Relaxed structures: Fm-3m CaTe(100) on P-3m1 CaMg2Bi2(01-11)

8 cells of CaTe(100) on 4 of CaMg2Bi2(01-11), with [01-1] along [1-213]; the film is strained by +2.4% and −0.7% in the plane and −0.1% along its normal. The learned potential PET-MAD placed the film on the substrate, for up to three pairs of terminations. DFT then relaxed up to 6 Å on each side of the interface, with the rest of the substrate held and the rest of the film rigid, and the same atoms of each slab alone.

The interface (56 Bi, 76 Ca, 56 Mg and 48 Te atoms), relaxed in r2SCAN+rVV10:
236
Lattice="-2.367 8.6799 0 -16.5694 -8.6799 0 0 0 57.6" pbc="T T F"
Bi -14.201 -3.125 6.774
Bi -9.467 -3.125 6.774
Bi -7.1 5.555 6.774
Bi -2.366 5.555 6.774
Mg -16.568 -2.922 8.37
Mg -11.834 -2.922 8.37
Mg -7.1 -2.922 8.37
Mg -4.733 5.758 8.37
Mg -14.201 -0.946 8.561
Mg -9.467 -0.946 8.561
Mg -4.733 -0.946 8.561
Mg -2.366 7.734 8.561
Ca -14.199 -5.597 8.777
Ca -11.832 3.083 8.777
Ca -7.098 3.083 8.777
Ca -2.364 3.083 8.777
Bi -16.568 0.003 9.909
Bi -11.834 0.002 9.909
Bi -7.099 0.003 9.909
Bi -2.365 0.003 9.909
Bi -16.569 -4.759 10.707
Bi -11.835 -4.759 10.707
Bi -9.468 3.921 10.707
Bi -4.734 3.921 10.707
Mg -16.567 -2.086 11.98
Mg -11.833 -2.086 11.98
Mg -7.098 -2.086 11.98
Mg -4.731 6.594 11.98
Ca -16.567 -7.709 12.147
Ca -14.199 0.971 12.147
Ca -9.465 0.971 12.147
Ca -4.731 0.971 12.147
Mg -14.202 -4.528 12.321
Mg -9.468 -4.528 12.321
Mg -7.101 4.152 12.321
Mg -2.367 4.152 12.321
Bi -14.202 -1.917 13.72
Bi -9.468 -1.917 13.72
Bi -4.734 -1.917 13.72
Bi -2.367 6.763 13.72
Bi -14.202 -6.694 14.261
Bi -11.835 1.986 14.261
Bi -7.101 1.986 14.261
Bi -2.367 1.986 14.261
Mg -14.202 -4.083 15.66
Mg -9.468 -4.083 15.66
Mg -7.101 4.597 15.66
Mg -2.367 4.597 15.66
Ca -16.569 -0.934 15.797
Ca -11.835 -0.934 15.797
Ca -7.101 -0.934 15.797
Ca -2.367 -0.934 15.797
Mg -16.569 -6.464 15.934
Mg -14.202 2.216 15.934
Mg -9.468 2.216 15.934
Mg -4.734 2.216 15.934
Bi -16.569 -3.853 17.334
Bi -11.835 -3.853 17.334
Bi -9.468 4.827 17.334
Bi -4.734 4.827 17.334
Bi -16.569 -8.631 17.874
Bi -14.202 0.049 17.874
Bi -9.468 0.049 17.874
Bi -4.734 0.049 17.874
Mg -16.569 -6.02 19.274
Mg -11.835 -6.02 19.274
Mg -9.468 2.66 19.274
Mg -4.734 2.66 19.274
Ca -14.202 -2.87 19.411
Ca -9.468 -2.87 19.411
Ca -7.101 5.809 19.411
Ca -2.367 5.809 19.411
Mg -16.569 0.279 19.548
Mg -11.835 0.279 19.548
Mg -7.101 0.279 19.548
Mg -2.367 0.279 19.548
Bi -14.202 -5.79 20.947
Bi -11.835 2.89 20.947
Bi -7.101 2.89 20.947
Bi -2.367 2.89 20.947
Bi -16.569 -1.887 21.488
Bi -11.835 -1.887 21.488
Bi -7.101 -1.887 21.488
Bi -4.734 6.793 21.488
Mg -16.569 0.724 22.887
Mg -11.835 0.724 22.887
Mg -7.101 0.724 22.887
Mg -2.367 0.724 22.887
Ca -16.569 -4.807 23.024
Ca -11.835 -4.807 23.024
Ca -9.468 3.873 23.024
Ca -4.734 3.873 23.024
Mg -14.202 -1.658 23.162
Mg -9.468 -1.657 23.162
Mg -4.734 -1.657 23.162
Mg -2.367 7.022 23.162
Bi -16.569 -7.726 24.561
Bi -14.202 0.953 24.561
Bi -9.468 0.954 24.561
Bi -4.734 0.954 24.561
Bi -14.202 -3.824 25.102
Bi -9.468 -3.824 25.102
Bi -7.101 4.856 25.102
Bi -2.367 4.856 25.102
Mg -14.212 -1.211 26.445
Mg -9.466 -1.215 26.431
Mg -4.703 -1.208 26.443
Mg -2.349 7.475 26.455
Ca -7.112 1.948 26.647
Ca -2.367 1.942 26.641
Ca -14.197 -6.742 26.654
Ca -11.84 1.944 26.658
Mg -11.836 -3.662 26.848
Mg -7.103 -3.645 26.838
Mg -4.732 5.058 26.839
Mg -16.568 -3.644 26.851
Bi -16.563 -0.96 28.11
Bi -11.839 -0.974 28.069
Bi -7.085 -0.964 28.055
Bi -2.333 -0.946 28.097
Bi -16.565 -5.831 28.824
Bi -4.763 2.889 28.819
Bi -11.827 -5.821 28.859
Bi -9.501 2.892 28.859
Ca -9.451 -0.134 29.954
Ca -4.709 -0.106 30.002
Ca -14.178 -0.165 30.066
Mg -14.209 -4.957 30.236
Ca -18.894 -0.135 30.156
Mg -2.376 3.72 30.163
Mg -7.129 3.75 30.243
Mg -16.533 -2.918 30.329
Mg -11.828 -2.905 30.315
Mg -7.122 -2.878 30.319
Mg -4.716 5.794 30.334
Mg -9.495 -4.955 30.354
Bi -7.101 6.057 31.801
Bi -14.168 -2.721 31.927
Bi -9.473 -2.585 31.869
Bi -2.328 5.898 31.866
Te -15.319 -7.505 34.519
Te -13.241 2.2 34.591
Te -3.182 0.132 34.724
Te -8.81 3.279 34.805
Ca -13.702 -4.735 34.865
Ca -9.23 -3.727 34.927
Te -7.592 -0.957 34.901
Te -4.402 4.384 34.947
Ca -2.759 7.109 34.937
Te -16.517 -3.177 35.017
Te -12.019 -2.061 35.003
Ca -14.854 -0.521 34.962
Ca -1.585 2.846 35.003
Ca -7.182 6.027 34.994
Ca -10.41 0.599 35.072
Ca -5.996 1.715 35.096
Ca -15.312 -7.508 37.986
Te -13.676 -4.827 38.038
Ca -3.18 0.086 38.015
Ca -13.249 2.256 37.991
Ca -8.806 3.34 38.033
Te -9.242 -3.734 38.07
Ca -16.494 -3.169 38.095
Ca -12.059 -2.097 38.091
Ca -7.623 -1.008 38.06
Te -14.884 -0.432 38.073
Te -10.445 0.64 38.127
Te -5.99 1.707 38.141
Te -1.539 2.778 38.094
Ca -4.364 4.43 38.072
Te -7.178 6.057 38.1
Te -2.745 7.163 38.07
Te -15.316 -7.509 41.238
Ca -13.688 -4.797 41.238
Ca -9.25 -3.712 41.238
Te -16.499 -3.169 41.238
Te -12.061 -2.084 41.238
Te -7.623 -0.999 41.238
Ca -14.872 -0.457 41.238
Te -3.185 0.086 41.238
Ca -10.434 0.628 41.238
Ca -5.996 1.713 41.238
Te -13.245 2.256 41.238
Ca -1.557 2.798 41.238
Te -8.806 3.341 41.238
Te -4.368 4.426 41.238
Ca -7.179 6.053 41.238
Ca -2.741 7.138 41.238
Ca -15.316 -7.509 44.416
Te -13.688 -4.797 44.416
Te -9.25 -3.712 44.416
Ca -16.499 -3.169 44.416
Ca -12.061 -2.084 44.416
Ca -7.623 -0.999 44.416
Te -14.872 -0.457 44.416
Ca -3.185 0.086 44.416
Te -10.434 0.628 44.416
Te -5.996 1.713 44.416
Ca -13.245 2.256 44.416
Te -1.557 2.798 44.416
Ca -8.806 3.341 44.416
Ca -4.368 4.426 44.416
Te -7.179 6.053 44.416
Te -2.741 7.138 44.416
Te -15.312 -7.509 47.563
Ca -13.68 -4.796 47.614
Ca -9.241 -3.711 47.614
Te -16.496 -3.169 47.563
Te -12.057 -2.084 47.563
Te -7.619 -0.999 47.563
Ca -14.863 -0.456 47.614
Te -3.181 0.086 47.563
Ca -10.425 0.628 47.614
Ca -5.987 1.714 47.614
Te -13.241 2.256 47.563
Ca -1.548 2.799 47.614
Te -8.803 3.341 47.563
Te -4.365 4.426 47.563
Ca -7.17 6.054 47.614
Ca -2.732 7.139 47.614
Ca -15.308 -7.512 50.648
Ca -16.492 -3.172 50.648
Ca -12.053 -2.087 50.648
Ca -7.615 -1.002 50.648
Ca -3.177 0.083 50.648
Ca -13.237 2.253 50.648
Ca -8.799 3.338 50.648
Ca -4.361 4.423 50.648
Te -13.682 -4.799 50.81
Te -9.244 -3.714 50.81
Te -14.866 -0.459 50.81
Te -10.428 0.626 50.81
Te -5.989 1.711 50.81
Te -1.551 2.796 50.81
Te -7.173 6.051 50.81
Te -2.735 7.136 50.81

The strained slab of Fm-3m CaTe(100) alone (48 Ca and 48 Te atoms), relaxed in r2SCAN+rVV10:
96
Lattice="-2.367 8.6799 0 -16.5694 -8.6799 0 0 0 30.24" pbc="T T F"
Te -15.309 -7.496 7.139
Te -16.493 -3.155 7.138
Te -12.054 -2.071 7.139
Te -7.615 -0.99 7.142
Te -3.179 0.098 7.14
Te -13.239 2.269 7.138
Te -8.8 3.354 7.139
Te -4.362 4.437 7.138
Ca -13.679 -4.784 7.303
Ca -9.24 -3.7 7.3
Ca -14.864 -0.444 7.302
Ca -10.424 0.641 7.302
Ca -5.988 1.724 7.303
Ca -1.549 2.81 7.304
Ca -7.171 6.063 7.303
Ca -2.734 7.15 7.301
Ca -15.311 -7.498 10.331
Ca -16.493 -3.158 10.331
Ca -12.053 -2.071 10.331
Ca -7.614 -0.988 10.331
Ca -3.175 0.097 10.332
Ca -13.238 2.269 10.33
Ca -8.799 3.35 10.332
Ca -4.362 4.438 10.331
Te -13.685 -4.785 10.385
Te -9.244 -3.699 10.385
Te -14.867 -0.444 10.384
Te -10.426 0.642 10.384
Te -5.989 1.725 10.384
Te -1.552 2.812 10.385
Te -7.174 6.065 10.385
Te -2.736 7.15 10.385
Te -15.312 -7.494 13.531
Ca -13.685 -4.782 13.531
Ca -9.247 -3.697 13.531
Te -16.496 -3.155 13.531
Te -12.058 -2.07 13.531
Te -7.619 -0.985 13.531
Ca -14.868 -0.442 13.531
Te -3.181 0.1 13.531
Ca -10.43 0.643 13.531
Ca -5.992 1.728 13.531
Te -13.241 2.27 13.531
Ca -1.554 2.813 13.531
Te -8.803 3.355 13.531
Te -4.365 4.44 13.531
Ca -7.176 6.068 13.531
Ca -2.737 7.153 13.531
Ca -15.312 -7.494 16.709
Te -13.685 -4.782 16.709
Te -9.247 -3.697 16.709
Ca -16.496 -3.155 16.709
Ca -12.058 -2.07 16.709
Ca -7.619 -0.985 16.709
Te -14.868 -0.442 16.709
Ca -3.181 0.1 16.709
Te -10.43 0.643 16.709
Te -5.992 1.728 16.709
Ca -13.241 2.27 16.709
Te -1.554 2.813 16.709
Ca -8.803 3.355 16.709
Ca -4.365 4.44 16.709
Te -7.176 6.068 16.709
Te -2.737 7.153 16.709
Te -15.309 -7.494 19.856
Ca -13.676 -4.782 19.907
Ca -9.238 -3.697 19.907
Te -16.492 -3.154 19.856
Te -12.054 -2.069 19.856
Te -7.616 -0.984 19.856
Ca -14.86 -0.442 19.907
Te -3.178 0.101 19.856
Ca -10.421 0.643 19.907
Ca -5.983 1.728 19.907
Te -13.237 2.271 19.856
Ca -1.545 2.813 19.907
Te -8.799 3.356 19.856
Te -4.361 4.441 19.856
Ca -7.167 6.068 19.907
Ca -2.728 7.153 19.907
Ca -15.305 -7.497 22.941
Ca -16.488 -3.157 22.941
Ca -12.05 -2.072 22.941
Ca -7.612 -0.987 22.941
Ca -3.174 0.097 22.941
Ca -13.234 2.267 22.941
Ca -8.795 3.353 22.941
Ca -4.357 4.438 22.941
Te -13.679 -4.785 23.102
Te -9.24 -3.7 23.102
Te -14.862 -0.445 23.102
Te -10.424 0.64 23.102
Te -5.986 1.725 23.102
Te -1.548 2.81 23.102
Te -7.169 6.065 23.102
Te -2.731 7.15 23.102
